Relaxed surfaces of W3Sc2C5 (R-3m)

Miller indices refer to the conventional cell with roughly a = 3.1 Å, c = 39.1 Å. A slab's termination, or an adsorbate's site, needn't be the most stable one. Unless it was free, the lattice is the bulk crystal's, which may come from another functional.

A (1 0 -1 10) slab (20 C, 8 Sc and 12 W atoms), relaxed in r2SCAN:
40
Lattice="3.1221 0 0 0 15.8057 0 0 0 21.7354" pbc="T T F"
C 0 3.424 7.429
C 0 6.377 7.434
Sc 1.561 1.65 7.485
Sc 1.561 11.089 7.499
C 0 12.827 7.469
C 0 15.767 7.513
C 0 9.366 7.613
W 1.561 4.859 7.683
W 1.561 14.287 7.735
W 1.561 7.859 7.802
C 1.561 1.545 9.727
C 1.561 4.841 9.667
C 1.561 11.003 9.745
C 1.561 14.298 9.686
W 0 0.095 9.82
Sc 0 3.136 9.777
W 0 6.386 9.76
C 1.561 7.941 9.76
Sc 0 12.604 9.804
W 0 9.59 9.897
W 1.561 7.757 11.838
W 1.561 1.447 11.915
Sc 1.561 4.743 11.932
C 0 3.049 12.049
C 0 6.344 11.99
C 0 9.407 11.976
W 1.561 10.962 11.975
Sc 1.561 14.212 11.959
C 0 15.802 12.008
C 0 12.507 12.069
W 0 9.488 13.933
W 0 3.061 14
C 1.561 7.981 14.123
W 0 12.489 14.052
C 1.561 1.58 14.222
Sc 0 6.259 14.237
C 1.561 4.521 14.267
C 1.561 10.971 14.302
C 1.561 13.923 14.306
Sc 0 15.697 14.25

A (1 0 -1 10) slab with H added as an adsorbate (40 C, 1 H, 16 Sc and 24 W atoms), relaxed in r2SCAN with the first 40 atoms held:
81
Lattice="6.2443 0 0 0 15.8057 0 0 0 21.7354" pbc="T T F"
Sc 1.561 1.65 6.235
Sc 4.683 1.65 6.235
C 0 3.424 6.179
C 3.122 3.424 6.179
C 0 6.377 6.184
C 3.122 6.377 6.184
Sc 1.561 11.089 6.249
Sc 4.683 11.089 6.249
C 0 12.827 6.219
C 3.122 12.827 6.219
C 0 15.767 6.263
C 3.122 15.767 6.263
W 1.561 4.859 6.433
W 4.683 4.859 6.433
C 0 9.366 6.363
C 3.122 9.366 6.363
W 1.561 14.287 6.485
W 4.683 14.287 6.485
W 1.561 7.859 6.552
W 4.683 7.859 6.552
C 1.561 4.841 8.417
C 4.683 4.841 8.417
C 1.561 14.298 8.436
C 4.683 14.298 8.436
C 1.561 1.545 8.477
C 4.683 1.545 8.477
Sc 0 3.136 8.527
Sc 3.122 3.136 8.527
W 0 6.386 8.51
W 3.122 6.386 8.51
C 1.561 7.941 8.51
C 4.683 7.941 8.51
C 1.561 11.003 8.495
C 4.683 11.003 8.495
W 0 0.095 8.57
W 3.122 0.095 8.57
W 0 9.59 8.647
W 3.122 9.59 8.647
Sc 0 12.604 8.554
Sc 3.122 12.604 8.554
W 1.56 1.436 10.642
W 1.664 7.745 10.592
W 4.583 7.746 10.587
W 4.685 1.448 10.666
Sc 1.557 4.745 10.706
Sc 4.685 4.743 10.675
C 0.002 6.382 10.721
C 0.002 9.32 10.699
C 3.122 9.495 10.713
W 1.43 10.988 10.72
W 4.814 10.986 10.72
Sc 1.56 14.203 10.714
Sc 4.684 14.207 10.71
C 0 3.04 10.791
C 3.116 3.034 10.792
C 3.122 6.262 10.764
C 3.122 12.466 10.827
C 6.244 12.587 10.795
C 3.123 15.797 10.753
C 6.243 15.797 10.756
W 3.159 2.972 12.732
W 6.187 2.985 12.732
W 0.003 9.473 12.655
W 3.12 9.516 12.655
W 0 12.476 12.8
W 3.125 12.482 12.789
Sc 6.229 6.305 12.924
C 1.57 7.976 12.86
C 4.677 7.977 12.856
C 1.564 1.574 13.012
C 4.681 1.557 12.99
C 4.693 4.481 13.034
Sc 3.145 6.273 12.984
C 1.555 10.964 13.037
C 4.69 10.962 13.033
Sc 0.007 15.656 13.01
Sc 3.118 15.655 13.003
C 1.564 4.528 13.112
C 1.568 13.921 13.056
C 4.676 13.919 13.062
H 1.539 4.84 14.188

A (1 0 -1 10) slab with H added as an adsorbate (40 C, 1 H, 16 Sc and 24 W atoms), relaxed in r2SCAN with the first 40 atoms held:
81
Lattice="6.2443 0 0 0 15.8057 0 0 0 21.7354" pbc="T T F"
Sc 1.561 1.65 6.235
Sc 4.683 1.65 6.235
C 0 3.424 6.179
C 3.122 3.424 6.179
C 0 6.377 6.184
C 3.122 6.377 6.184
Sc 1.561 11.089 6.249
Sc 4.683 11.089 6.249
C 0 12.827 6.219
C 3.122 12.827 6.219
C 0 15.767 6.263
C 3.122 15.767 6.263
W 1.561 4.859 6.433
W 4.683 4.859 6.433
C 0 9.366 6.363
C 3.122 9.366 6.363
W 1.561 14.287 6.485
W 4.683 14.287 6.485
W 1.561 7.859 6.552
W 4.683 7.859 6.552
C 1.561 4.841 8.417
C 4.683 4.841 8.417
C 1.561 14.298 8.436
C 4.683 14.298 8.436
C 1.561 1.545 8.477
C 4.683 1.545 8.477
Sc 0 3.136 8.527
Sc 3.122 3.136 8.527
W 0 6.386 8.51
W 3.122 6.386 8.51
C 1.561 7.941 8.51
C 4.683 7.941 8.51
C 1.561 11.003 8.495
C 4.683 11.003 8.495
W 0 0.095 8.57
W 3.122 0.095 8.57
W 0 9.59 8.647
W 3.122 9.59 8.647
Sc 0 12.604 8.554
Sc 3.122 12.604 8.554
W 1.461 7.748 10.595
W 4.785 7.753 10.591
W 1.566 1.43 10.677
W 4.687 1.448 10.658
Sc 1.559 4.746 10.679
Sc 4.676 4.756 10.666
C 3.122 6.395 10.717
C 3.123 9.326 10.7
C 0.006 9.496 10.713
W 1.695 10.99 10.72
W 4.558 10.988 10.719
Sc 1.566 14.204 10.702
Sc 4.685 14.198 10.698
C 0.001 15.8 10.747
C 3.127 15.8 10.75
C 6.226 3.038 10.805
C 3.108 3.055 10.806
C 0 6.272 10.761
C 0.005 12.463 10.822
C 3.126 12.587 10.792
W 0.009 9.506 12.655
W 3.133 9.48 12.659
W 3.099 3.133 12.755
W 6.154 3.067 12.752
W 0.011 12.468 12.781
W 3.126 12.486 12.795
Sc 3.129 6.308 12.939
C 1.555 7.982 12.856
C 4.696 7.985 12.865
C 1.572 1.617 13.043
C 4.708 1.583 12.992
C 1.596 4.531 13.021
C 4.692 4.526 13.02
Sc 0.011 6.265 13.001
C 1.573 10.966 13.034
C 4.683 10.973 13.037
C 4.693 13.935 13.038
Sc 6.224 15.635 12.971
Sc 3.17 15.653 12.975
C 1.561 13.926 13.056
H 1.561 0.964 13.964
